Relaxed point defects in DyNi4Si (Cmmm)

Each is one defect in a periodic cell, named by the atoms that it adds and removes. Nearby atoms may have rearranged, and its site needn't be the most stable one. Unless it was free, the lattice is the bulk crystal's, which may come from another functional.

One interstitial H atom (Dy2HNi8Si2), relaxed in r2SCAN with the lattice free:
13
Lattice="-5.0906 -0.0368 0 7.6061 -4.0219 -3.8869 7.6061 -4.0219 3.887" pbc="T T T"
Dy 7.55 -4.001 -3.826
Ni 6.322 -6.016 -1.945
Si 5.064 -3.987 -1.882
Ni 8.868 -5.998 -1.834
Ni -1.284 -1.994 -1.819
Ni 12.524 -6.749 0.061
H 8.868 -5.998 0.061
Ni 5.211 -5.246 0.061
Dy 2.579 -3.972 0.061
Ni 0.072 -2.736 0.061
Ni -2.64 -1.252 0.061
Ni 8.868 -5.998 1.957
Si 5.064 -3.987 2.005
